Relaxed structures: Cmcm CrB(010) on I-42m V3S(110)

10 cells of CrB(010) on 3 of V3S(110), with [30-1] along [1-13]; the film is strained by +4.5% and +2.3% in the plane and −1.4% along its normal. The learned potential PET-MAD placed the film on the substrate, for up to three pairs of terminations. DFT then relaxed up to 6 Å on each side of the interface, with the rest of the substrate held and the rest of the film rigid, and the same atoms of each slab alone.

The interface (60 B, 60 Cr, 24 S and 72 V atoms), relaxed in r2SCAN+rVV10:
216
Lattice="6.7818 6.6343 0 -6.7818 6.6343 0 0 0 36" pbc="T T F"
V -3.554 6.63 6.532
V 0.967 6.63 6.532
V 5.488 6.63 6.532
S 0.061 1.863 6.665
S -2.196 4.764 6.66
S 2.325 4.764 6.66
S -2.2 8.497 6.665
S 2.321 8.497 6.665
S 0.064 11.399 6.66
V -2.222 2.426 6.833
V 2.299 2.426 6.833
V 0.041 4.202 6.838
V 0.038 9.06 6.833
V -2.219 10.836 6.838
V 2.302 10.836 6.838
V -5.602 6.63 7.628
V -1.081 6.63 7.628
V 3.44 6.63 7.628
V -1.141 1.239 8.872
V 1.056 2.585 8.882
V -1.206 4.04 8.889
V 3.315 4.04 8.889
V -3.401 5.39 8.873
V 1.12 5.39 8.873
V -3.402 7.873 8.872
V 1.119 7.873 8.872
V -1.205 9.22 8.882
V 3.316 9.22 8.882
V 1.054 10.674 8.889
V -1.14 12.025 8.873
V -5.555 6.633 10.102
V -1.034 6.633 10.102
V 3.487 6.633 10.102
S 0.015 1.897 10.821
S -2.244 4.738 10.826
S 2.277 4.738 10.826
S -2.246 8.531 10.821
S 2.276 8.531 10.821
S 0.016 11.373 10.826
V -2.261 2.373 11.229
V 2.261 2.373 11.229
V 0 4.261 11.229
V 0 9.007 11.229
V -2.261 10.896 11.229
V 2.261 10.896 11.229
V -3.354 6.634 11.512
V 1.167 6.634 11.512
V 5.689 6.634 11.512
V -5.614 6.634 12.834
V -1.093 6.634 12.834
V 3.428 6.634 12.834
V 2.275 4.23 13.106
V 2.269 8.996 13.143
V 0.027 10.883 13.119
V -0.008 2.344 13.151
V -2.268 4.246 13.163
V -2.287 8.966 13.167
S -0.012 4.713 13.514
S 4.546 4.746 13.499
S -4.497 4.71 13.592
S 4.538 8.531 13.601
S -0.025 8.565 13.61
S -4.539 8.547 13.687
V 1.172 6.609 14.198
V 5.721 6.618 14.299
V -3.342 6.611 14.36
V 1.202 3.848 15.26
V -1.158 10.464 15.341
V 3.311 5.305 15.404
V -3.422 3.928 15.541
V -1.136 5.339 15.494
V 3.31 7.798 15.459
V 1.126 9.217 15.498
V 1.068 12.054 15.468
V 1.065 1.143 15.62
V -1.176 2.585 15.587
V -1.142 7.721 15.552
V -3.42 9.161 15.668
V 1.322 6.512 16.506
V 5.521 6.525 16.776
V -3.115 6.523 16.947
S 0.01 4.097 17.187
S 4.37 4.473 17.24
S -4.504 4.72 17.413
S 4.306 8.54 17.373
S 0.18 8.377 17.491
V -0.14 10.784 17.616
S -4.49 8.226 17.738
V -2.012 8.788 17.841
V 2.216 3.937 17.904
V -2.187 4.254 18.011
V -5.904 6.361 18.041
V 2.214 9.21 17.969
V -0.346 1.96 18.137
V -0.301 6.175 18.143
V 3.273 6.545 18.094
Cr -4.172 5.081 19.743
Cr 5.333 6.419 19.746
Cr 1.214 7.722 19.726
Cr -0.13 3.808 19.792
Cr -1.643 6.444 19.828
Cr 4.016 9.001 19.762
Cr -0.137 10.346 19.845
Cr 2.549 5.101 19.898
Cr -5.528 7.798 19.917
Cr -2.95 9.086 19.926
B -2.185 4.409 20.347
B 1.915 9.709 20.321
B 0.568 12.389 20.334
B -0.778 1.768 20.377
B 1.869 3.155 20.433
B 0.48 5.783 20.367
B 3.265 7.059 20.364
B -0.881 8.417 20.377
B -2.171 11.063 20.41
B -3.567 7.093 20.477
B 1.244 11.056 21.344
B -0.138 0.433 21.39
B -1.487 3.104 21.375
B 1.177 4.461 21.426
B -2.898 5.726 21.404
B 3.957 5.765 21.398
B -0.18 7.098 21.372
B 2.57 8.394 21.351
B -1.522 9.734 21.408
B -4.223 8.437 21.483
Cr 0.504 2.457 22.027
Cr -3.528 3.726 21.974
Cr 3.233 3.802 22.047
Cr -0.856 5.106 21.998
Cr -4.912 6.397 22.017
Cr 1.863 6.452 22
Cr -2.183 7.734 22.039
Cr 4.615 7.744 21.99
Cr 0.547 9.062 21.982
Cr -0.801 11.733 21.983
Cr -0.153 0.448 23.632
Cr -1.506 3.104 23.626
Cr 1.203 4.439 23.642
Cr -2.864 5.754 23.636
Cr 3.928 5.757 23.634
Cr -0.15 7.081 23.625
Cr 2.57 8.405 23.618
Cr -1.501 9.739 23.64
Cr 1.208 11.059 23.618
Cr -4.224 8.413 23.66
B 0.529 2.439 24.227
B -3.54 3.766 24.227
B 3.242 3.766 24.227
B -0.827 5.093 24.227
B -4.896 6.42 24.227
B 1.885 6.42 24.227
B -2.184 7.747 24.227
B 4.598 7.747 24.227
B 0.529 9.073 24.227
B -0.827 11.727 24.227
B -0.149 3.766 25.237
B -4.219 5.093 25.237
B 2.563 5.093 25.237
B -1.506 6.42 25.237
B 5.276 6.42 25.237
B -5.575 7.747 25.237
B 1.207 7.747 25.237
B -2.862 9.074 25.237
B 3.919 9.074 25.237
B -0.149 10.401 25.237
Cr -0.827 1.778 25.832
Cr 1.886 3.104 25.832
Cr -2.183 4.431 25.832
Cr 0.529 5.758 25.832
Cr -3.54 7.085 25.832
Cr 3.242 7.085 25.832
Cr -0.827 8.412 25.832
Cr 1.886 9.739 25.832
Cr -2.183 11.066 25.832
Cr 0.529 12.392 25.832
Cr -0.147 3.765 27.448
Cr -4.216 5.091 27.448
Cr 2.566 5.091 27.448
Cr -1.503 6.418 27.448
Cr 5.278 6.418 27.448
Cr -5.572 7.745 27.448
Cr 1.209 7.745 27.448
Cr -2.86 9.072 27.448
Cr 3.922 9.072 27.448
Cr -0.147 10.399 27.448
B -0.829 1.775 28.05
B 1.884 3.102 28.05
B -2.185 4.429 28.05
B 0.528 5.755 28.05
B -3.541 7.082 28.05
B 3.241 7.082 28.05
B -0.828 8.409 28.05
B 1.884 9.736 28.05
B -2.185 11.063 28.05
B 0.528 12.39 28.05
B -0.151 0.449 29.13
B -1.508 3.103 29.13
B 1.205 4.43 29.13
B -2.864 5.756 29.13
B 3.918 5.756 29.13
B -0.151 7.083 29.13
B -4.22 8.41 29.13
B 2.561 8.41 29.13
B -1.508 9.737 29.13
B 1.205 11.064 29.13
Cr 0.527 2.441 29.53
Cr -3.542 3.768 29.53
Cr 3.24 3.768 29.53
Cr -0.829 5.095 29.53
Cr -4.898 6.421 29.53
Cr 1.884 6.421 29.53
Cr -2.186 7.748 29.53
Cr 4.596 7.748 29.53
Cr 0.527 9.075 29.53
Cr -0.829 11.729 29.53

The strained slab of Cmcm CrB(010) alone (60 B and 60 Cr atoms), relaxed in r2SCAN+rVV10:
120
Lattice="6.7818 6.6343 0 -6.7818 6.6343 0 0 0 23.04" pbc="T T F"
Cr -0.136 3.777 6.749
Cr -4.205 5.103 6.749
Cr 2.577 5.103 6.749
Cr -1.492 6.43 6.749
Cr 5.29 6.43 6.749
Cr -5.561 7.757 6.749
Cr 1.221 7.757 6.749
Cr -2.848 9.084 6.749
Cr 3.933 9.084 6.749
Cr -0.136 10.411 6.749
B -0.814 1.786 7.104
B 1.899 3.113 7.104
B -2.17 4.44 7.104
B 0.543 5.767 7.104
B -3.526 7.094 7.104
B 3.255 7.094 7.104
B -0.814 8.421 7.104
B 1.899 9.748 7.104
B -2.17 11.074 7.104
B 0.543 12.401 7.104
B -0.136 0.459 8.19
B -1.492 3.113 8.19
B 1.221 4.44 8.19
B -2.848 5.767 8.19
B 3.933 5.767 8.19
B -0.136 7.094 8.19
B -4.205 8.421 8.19
B 2.577 8.421 8.19
B -1.492 9.747 8.19
B 1.221 11.074 8.19
Cr 0.543 2.449 8.802
Cr -3.526 3.776 8.802
Cr 3.256 3.776 8.802
Cr -0.814 5.103 8.802
Cr -4.883 6.43 8.802
Cr 1.899 6.43 8.802
Cr -2.17 7.757 8.802
Cr 4.612 7.757 8.802
Cr 0.543 9.084 8.802
Cr -0.814 11.737 8.802
Cr -0.136 0.46 10.421
Cr -1.492 3.113 10.421
Cr 1.221 4.44 10.421
Cr -2.848 5.767 10.421
Cr 3.933 5.767 10.421
Cr -0.136 7.094 10.421
Cr -4.205 8.421 10.421
Cr 2.577 8.421 10.421
Cr -1.492 9.748 10.421
Cr 1.221 11.074 10.421
B 0.543 2.45 11.017
B -3.526 3.776 11.017
B 3.255 3.776 11.017
B -0.814 5.103 11.017
B -4.883 6.43 11.017
B 1.899 6.43 11.017
B -2.17 7.757 11.017
B 4.612 7.757 11.017
B 0.543 9.084 11.017
B -0.814 11.738 11.017
B -0.136 3.777 12.026
B -4.205 5.104 12.026
B 2.577 5.104 12.026
B -1.492 6.431 12.026
B 5.289 6.431 12.026
B -5.561 7.758 12.026
B 1.22 7.758 12.026
B -2.849 9.084 12.026
B 3.933 9.084 12.026
B -0.136 10.411 12.026
Cr -0.813 1.788 12.621
Cr 1.899 3.115 12.621
Cr -2.17 4.442 12.621
Cr 0.543 5.769 12.621
Cr -3.526 7.095 12.621
Cr 3.256 7.095 12.621
Cr -0.813 8.422 12.621
Cr 1.899 9.749 12.621
Cr -2.17 11.076 12.621
Cr 0.543 12.403 12.621
Cr -0.133 3.775 14.238
Cr -4.202 5.102 14.238
Cr 2.579 5.102 14.238
Cr -1.49 6.429 14.238
Cr 5.292 6.429 14.238
Cr -5.559 7.756 14.238
Cr 1.223 7.756 14.238
Cr -2.846 9.082 14.238
Cr 3.936 9.082 14.238
Cr -0.133 10.409 14.238
B -0.815 1.785 14.84
B 1.898 3.112 14.84
B -2.171 4.439 14.84
B 0.542 5.766 14.84
B -3.528 7.093 14.84
B 3.254 7.093 14.84
B -0.815 8.42 14.84
B 1.898 9.746 14.84
B -2.171 11.073 14.84
B 0.542 12.4 14.84
B -0.138 0.46 15.919
B -1.494 3.113 15.919
B 1.219 4.44 15.919
B -2.85 5.767 15.919
B 3.931 5.767 15.919
B -0.138 7.094 15.919
B -4.207 8.421 15.919
B 2.575 8.421 15.919
B -1.494 9.748 15.919
B 1.219 11.074 15.919
Cr 0.541 2.451 16.32
Cr -3.528 3.778 16.32
Cr 3.253 3.778 16.32
Cr -0.816 5.105 16.32
Cr -4.885 6.432 16.32
Cr 1.897 6.432 16.32
Cr -2.172 7.759 16.32
Cr 4.61 7.759 16.32
Cr 0.541 9.086 16.32
Cr -0.816 11.739 16.32

The interface (60 B, 60 Cr, 24 S and 72 V atoms), relaxed in r2SCAN+rVV10:
216
Lattice="6.7818 6.6343 0 -6.7818 6.6343 0 0 0 38.4" pbc="T T F"
V -3.554 6.63 7.534
V 0.967 6.63 7.534
V 5.488 6.63 7.534
S 0.061 1.863 7.666
S -2.196 4.764 7.662
S 2.325 4.764 7.662
S -2.2 8.497 7.666
S 2.321 8.497 7.666
S 0.064 11.399 7.662
V -2.222 2.426 7.834
V 2.299 2.426 7.834
V 0.041 4.202 7.839
V 0.038 9.06 7.834
V -2.219 10.836 7.839
V 2.302 10.836 7.839
V -5.602 6.63 8.629
V -1.081 6.63 8.629
V 3.44 6.63 8.629
V -1.141 1.239 9.873
V 1.056 2.585 9.883
V -1.206 4.04 9.89
V 3.315 4.04 9.89
V -3.401 5.39 9.874
V 1.12 5.39 9.874
V -3.402 7.873 9.873
V 1.119 7.873 9.873
V -1.205 9.22 9.883
V 3.316 9.22 9.883
V 1.054 10.674 9.89
V -1.14 12.025 9.874
V -5.555 6.633 11.103
V -1.034 6.633 11.103
V 3.487 6.633 11.103
S 0.015 1.897 11.822
S -2.244 4.738 11.827
S 2.277 4.738 11.827
S -2.246 8.531 11.822
S 2.276 8.531 11.822
S 0.016 11.373 11.827
V -2.261 2.373 12.23
V 2.261 2.373 12.23
V 0 4.261 12.23
V 0 9.007 12.23
V -2.261 10.896 12.23
V 2.261 10.896 12.23
V -3.354 6.634 12.513
V 1.167 6.634 12.513
V 5.689 6.634 12.513
V -5.614 6.634 13.835
V -1.093 6.634 13.835
V 3.428 6.634 13.835
V 0.013 2.372 14.137
V -2.255 4.272 14.139
V 2.274 4.268 14.141
V -2.266 9.006 14.137
V 2.259 9.001 14.137
V 0.006 10.896 14.142
S -4.511 4.722 14.567
S 0.016 4.724 14.562
S 4.539 4.728 14.569
S -4.511 8.55 14.584
S 0.005 8.543 14.566
S 4.528 8.554 14.567
V -3.356 6.631 15.301
V 1.177 6.642 15.313
V 5.695 6.646 15.29
V -1.091 2.689 16.436
V -3.361 3.947 16.445
V 1.172 3.997 16.445
V -1.226 7.83 16.439
V 1.078 1.226 16.489
V -1.181 5.435 16.461
V 3.333 5.419 16.471
V 3.304 7.833 16.458
V -3.411 9.283 16.512
V 1.129 9.282 16.467
V -1.131 10.581 16.465
V 1.063 12.051 16.461
V 5.757 6.661 17.726
V -3.296 6.606 17.821
V 1.226 6.656 17.909
S -4.507 4.692 18.294
S 0.066 4.679 18.306
S 4.59 4.74 18.341
S -0.062 8.542 18.296
S 4.507 8.679 18.27
S -4.527 8.529 18.425
V -0.021 2.426 19.004
V -2.144 4.245 19.006
V -2.288 9.103 19.026
V 0.075 10.722 18.983
V 2.386 4.339 19.065
V -5.754 6.532 19.138
V -1.176 6.601 19.087
V 3.513 6.736 19.05
V 2.233 9.132 19.051
B 2.016 6.268 20.568
B -3.352 3.676 20.748
B -0.724 5.038 20.738
B -2.012 7.72 20.749
B 3.485 3.686 20.821
B 4.752 7.654 20.802
B 0.748 9.095 20.768
B -0.598 11.756 20.773
B -4.684 6.374 20.947
B 0.685 2.405 20.972
Cr -2.699 5.713 21.223
Cr 0.053 6.996 21.216
Cr 2.742 8.293 21.226
Cr -4.031 8.364 21.195
Cr 1.402 11.061 21.248
Cr 0.032 0.46 21.258
Cr -1.341 3.045 21.291
Cr 1.364 4.336 21.283
Cr 4.029 5.692 21.26
Cr -1.259 9.751 21.252
Cr -3.355 3.708 22.893
Cr 3.418 3.708 22.92
Cr -0.656 5.049 22.888
Cr 2.062 6.354 22.858
Cr -1.99 7.716 22.878
Cr 4.779 7.684 22.936
Cr 0.729 9.03 22.903
Cr -0.643 11.697 22.913
Cr 0.712 2.39 22.988
Cr -4.71 6.389 22.964
B 0.028 0.405 23.512
B -1.329 3.049 23.514
B 1.389 4.376 23.506
B -2.678 5.714 23.484
B 4.093 5.704 23.492
B 0.037 7.037 23.478
B -4.025 8.369 23.49
B 2.747 8.355 23.488
B -1.309 9.697 23.49
B 1.391 11.021 23.487
B -0.654 1.722 24.532
B 2.079 3.057 24.527
B -2.006 4.386 24.502
B 0.709 5.711 24.493
B -3.34 7.046 24.507
B 3.413 7.03 24.501
B -0.636 8.365 24.491
B 2.068 9.688 24.499
B -1.998 11.016 24.502
B 0.709 12.341 24.518
Cr 0.027 3.733 25.113
Cr -4.032 5.041 25.107
Cr 2.743 5.049 25.106
Cr -1.317 6.375 25.098
Cr 5.452 6.366 25.118
Cr -5.384 7.698 25.128
Cr 1.394 7.689 25.098
Cr -2.663 9.027 25.111
Cr 4.092 9.028 25.11
Cr 0.038 10.355 25.107
Cr -0.644 1.73 26.735
Cr 2.069 3.057 26.735
Cr -2.001 4.383 26.735
Cr 0.712 5.71 26.735
Cr -3.357 7.037 26.735
Cr 3.425 7.037 26.735
Cr -0.644 8.364 26.735
Cr 2.069 9.691 26.735
Cr -2.001 11.018 26.735
Cr 0.712 12.345 26.735
B 0.032 3.72 27.327
B -4.037 5.047 27.327
B 2.745 5.047 27.327
B -1.324 6.374 27.327
B 5.458 6.374 27.327
B -5.393 7.701 27.327
B 1.389 7.701 27.327
B -2.68 9.028 27.327
B 4.101 9.028 27.327
B 0.032 10.354 27.327
B 0.71 2.393 28.387
B -3.359 3.72 28.387
B 3.422 3.72 28.387
B -0.647 5.047 28.387
B -4.716 6.374 28.387
B 2.066 6.374 28.387
B -2.003 7.7 28.387
B 4.779 7.7 28.387
B 0.71 9.027 28.387
B -0.647 11.681 28.387
Cr 0.032 0.402 28.902
Cr -1.324 3.056 28.902
Cr 1.388 4.383 28.902
Cr -2.681 5.71 28.902
Cr 4.101 5.71 28.902
Cr 0.032 7.037 28.902
Cr -4.037 8.363 28.902
Cr 2.745 8.363 28.902
Cr -1.324 9.69 28.902
Cr 1.388 11.017 28.902
Cr 0.711 2.393 30.64
Cr -3.358 3.72 30.64
Cr 3.423 3.72 30.64
Cr -0.646 5.047 30.64
Cr -4.715 6.373 30.64
Cr 2.067 6.373 30.64
Cr -2.002 7.7 30.64
Cr 4.78 7.7 30.64
Cr 0.711 9.027 30.64
Cr -0.646 11.681 30.64
B 0.031 0.402 30.955
B -1.325 3.055 30.955
B 1.388 4.382 30.955
B -2.681 5.709 30.955
B 4.1 5.709 30.955
B 0.031 7.036 30.955
B -4.038 8.363 30.955
B 2.744 8.363 30.955
B -1.325 9.69 30.955
B 1.388 11.017 30.955

The strained slab of Cmcm CrB(010) alone (60 B and 60 Cr atoms), relaxed in r2SCAN+rVV10:
120
Lattice="6.7818 6.6343 0 -6.7818 6.6343 0 0 0 24" pbc="T T F"
B 0.723 2.412 6.924
B -3.346 3.739 6.924
B 3.436 3.739 6.924
B -0.633 5.066 6.924
B -4.702 6.393 6.924
B 2.08 6.393 6.924
B -1.989 7.72 6.924
B 4.792 7.72 6.924
B 0.723 9.046 6.924
B -0.633 11.7 6.924
Cr 0.045 0.422 7.312
Cr -1.311 3.076 7.312
Cr 1.401 4.402 7.312
Cr -2.667 5.729 7.312
Cr 4.114 5.729 7.312
Cr 0.045 7.056 7.312
Cr -4.024 8.383 7.312
Cr 2.758 8.383 7.312
Cr -1.311 9.71 7.312
Cr 1.402 11.037 7.312
Cr 0.723 2.412 9.003
Cr -3.346 3.739 9.003
Cr 3.436 3.739 9.003
Cr -0.633 5.066 9.003
Cr -4.702 6.393 9.003
Cr 2.08 6.393 9.003
Cr -1.989 7.72 9.003
Cr 4.793 7.719 9.003
Cr 0.723 9.046 9.003
Cr -0.633 11.7 9.003
B 0.045 0.422 9.569
B -1.311 3.076 9.569
B 1.402 4.402 9.569
B -2.667 5.729 9.569
B 4.114 5.729 9.569
B 0.045 7.056 9.569
B -4.024 8.383 9.569
B 2.758 8.383 9.569
B -1.311 9.71 9.569
B 1.402 11.037 9.569
B -0.633 1.749 10.59
B 2.08 3.076 10.59
B -1.989 4.402 10.59
B 0.723 5.729 10.59
B -3.346 7.056 10.59
B 3.436 7.056 10.59
B -0.633 8.383 10.59
B 2.08 9.71 10.59
B -1.989 11.037 10.59
B 0.723 12.364 10.59
Cr 0.045 3.739 11.186
Cr -4.024 5.066 11.186
Cr 2.758 5.066 11.186
Cr -1.311 6.393 11.186
Cr 5.47 6.393 11.186
Cr -5.38 7.72 11.186
Cr 1.401 7.72 11.186
Cr -2.668 9.046 11.186
Cr 4.114 9.046 11.186
Cr 0.045 10.373 11.186
Cr -0.632 1.749 12.812
Cr 2.08 3.076 12.812
Cr -1.989 4.402 12.812
Cr 0.724 5.729 12.812
Cr -3.345 7.056 12.812
Cr 3.437 7.056 12.812
Cr -0.632 8.383 12.812
Cr 2.08 9.71 12.812
Cr -1.989 11.037 12.812
Cr 0.724 12.364 12.812
B 0.044 3.739 13.404
B -4.025 5.066 13.404
B 2.757 5.066 13.404
B -1.312 6.393 13.404
B 5.469 6.393 13.404
B -5.381 7.72 13.404
B 1.4 7.72 13.404
B -2.669 9.047 13.404
B 4.113 9.047 13.404
B 0.044 10.373 13.404
B 0.721 2.412 14.465
B -3.348 3.739 14.465
B 3.434 3.739 14.465
B -0.635 5.066 14.465
B -4.704 6.393 14.465
B 2.078 6.393 14.465
B -1.991 7.72 14.465
B 4.79 7.72 14.465
B 0.721 9.046 14.465
B -0.635 11.7 14.465
Cr 0.044 0.421 14.98
Cr -1.312 3.075 14.98
Cr 1.4 4.402 14.98
Cr -2.669 5.729 14.98
Cr 4.113 5.729 14.98
Cr 0.044 7.056 14.98
Cr -4.025 8.382 14.98
Cr 2.757 8.382 14.98
Cr -1.313 9.709 14.98
Cr 1.4 11.036 14.98
Cr 0.722 2.412 16.717
Cr -3.347 3.739 16.717
Cr 3.435 3.739 16.717
Cr -0.634 5.066 16.717
Cr -4.703 6.393 16.717
Cr 2.079 6.393 16.717
Cr -1.99 7.719 16.717
Cr 4.791 7.719 16.717
Cr 0.722 9.046 16.717
Cr -0.634 11.7 16.717
B 0.043 0.421 17.032
B -1.313 3.074 17.032
B 1.399 4.401 17.032
B -2.67 5.728 17.032
B 4.112 5.728 17.032
B 0.043 7.055 17.032
B -4.026 8.382 17.032
B 2.756 8.382 17.032
B -1.313 9.709 17.032
B 1.399 11.036 17.032
